Relaxed surfaces of Na3MoCl6 (P-31c)

Miller indices refer to the conventional cell with roughly a = 6.8 Å, c = 12.2 Å. A slab's termination, or an adsorbate's site, needn't be the most stable one. Unless it was free, the lattice is the bulk crystal's, which may come from another functional.

A (0001) slab with CO added as an adsorbate (1 C, 24 Cl, 4 Mo, 12 Na and 1 O atoms), relaxed in r2SCAN+rVV10 with the first 20 atoms held:
42
Lattice="6.784 0 0 0 11.7502 0 0 0 26.0617" pbc="T T F"
Cl 2.282 0.323 7.272
Cl 5.363 1.815 7.272
Cl 2.53 3.738 7.273
Cl 5.674 6.198 7.272
Cl 1.971 7.69 7.272
Cl 5.922 9.613 7.273
Na 6.783 3.917 7.86
Na 3.391 9.792 7.86
Na 0 0 8.716
Mo 3.392 1.958 8.673
Na 3.392 5.875 8.716
Mo 0 7.834 8.673
Cl 4.451 0.278 10.194
Cl 1.407 1.881 10.194
Cl 4.317 3.716 10.194
Cl 1.059 6.153 10.194
Cl 4.799 7.756 10.194
Cl 0.925 9.591 10.194
Na 0 3.917 11.322
Na 3.392 9.792 11.322
Na 3.4 1.955 12.096
Na 6.778 7.836 12.167
Cl 2.336 8.105 13.445
Cl 5.39 9.745 13.448
Cl 5.703 2.194 13.456
Cl 2.027 3.815 13.452
Cl 5.853 5.665 13.45
Cl 2.446 11.601 13.452
Na 3.411 5.877 14.781
Na 6.769 11.748 14.803
Mo 3.386 9.816 14.946
Mo 0.011 3.89 14.953
Na 3.395 1.966 15.55
Na 0.002 7.821 16.059
Cl 0.852 2.088 16.32
Cl 4.816 4.086 16.325
Cl 1.197 5.485 16.323
Cl 4.165 7.993 16.333
Cl 1.414 10.03 16.326
Cl 4.531 11.436 16.329
C 0.042 7.83 18.73
O 0.074 7.849 19.853

A (0001) slab with CO added as an adsorbate (1 C, 24 Cl, 4 Mo, 12 Na and 1 O atoms, net moment 2 μB), relaxed in r2SCAN+rVV10 with the first 20 atoms held:
42
Lattice="6.784 0 0 0 11.7502 0 0 0 26.0617" pbc="T T F"
Cl 2.282 0.323 7.272
Cl 5.363 1.815 7.272
Cl 2.53 3.738 7.273
Cl 5.674 6.198 7.272
Cl 1.971 7.69 7.272
Cl 5.922 9.613 7.273
Na 6.783 3.917 7.86
Na 3.391 9.792 7.86
Na 0 0 8.716
Mo 3.392 1.958 8.673
Na 3.392 5.875 8.716
Mo 0 7.834 8.673
Cl 4.451 0.278 10.194
Cl 1.407 1.881 10.194
Cl 4.317 3.716 10.194
Cl 1.059 6.153 10.194
Cl 4.799 7.756 10.194
Cl 0.925 9.591 10.194
Na 0 3.917 11.322
Na 3.392 9.792 11.322
Na 0.005 7.796 12.091
Na 3.366 2.076 12.342
Cl 2.445 11.453 13.247
Cl 1.915 4.22 13.291
Cl 5.43 9.692 13.429
Cl 5.848 2.313 13.47
Cl 2.298 8.118 13.471
Cl 5.938 5.749 13.661
Na 0.076 0.034 14.612
Na 3.398 6.029 14.708
Mo 3.405 9.852 14.89
Mo 0.164 3.872 15.109
Cl 1.843 2.1 15.559
Na 0.06 7.833 15.569
Cl 4.602 11.538 16.175
Cl 4.817 4.422 16.274
Cl 4.275 8.107 16.329
Cl 1.422 10.065 16.27
Cl 1.326 5.594 16.417
C 6.622 2.814 16.714
Na 3.912 2.081 17.254
O 6.38 2.215 17.684

A (0001) slab (24 Cl, 4 Mo and 12 Na atoms), relaxed in r2SCAN+rVV10 with the first 20 atoms held:
40
Lattice="6.784 0 0 0 11.7502 0 0 0 26.0617" pbc="T T F"
Cl 2.282 0.323 7.272
Cl 5.363 1.815 7.272
Cl 2.53 3.738 7.273
Cl 5.674 6.198 7.272
Cl 1.971 7.69 7.272
Cl 5.922 9.613 7.273
Na 6.783 3.917 7.86
Na 3.391 9.792 7.86
Na 0 0 8.716
Mo 3.392 1.958 8.673
Na 3.392 5.875 8.716
Mo 0 7.834 8.673
Cl 4.451 0.278 10.194
Cl 1.407 1.881 10.194
Cl 4.317 3.716 10.194
Cl 1.059 6.153 10.194
Cl 4.799 7.756 10.194
Cl 0.925 9.591 10.194
Na 0 3.917 11.322
Na 3.392 9.792 11.322
Na 3.392 1.956 12.11
Na 0 7.836 12.113
Cl 5.708 2.205 13.463
Cl 2.021 3.842 13.458
Cl 5.838 5.703 13.455
Cl 2.318 8.08 13.463
Cl 5.409 9.719 13.466
Cl 2.439 11.578 13.46
Na 3.398 5.876 14.847
Na 6.777 0.004 14.856
Mo 0 3.918 14.962
Mo 3.388 9.796 14.967
Na 3.39 1.967 15.549
Na 6.782 7.837 15.542
Cl 0.858 2.122 16.326
Cl 4.803 4.076 16.329
Cl 1.127 5.562 16.322
Cl 4.249 8.002 16.332
Cl 1.401 9.951 16.329
Cl 4.513 11.443 16.326
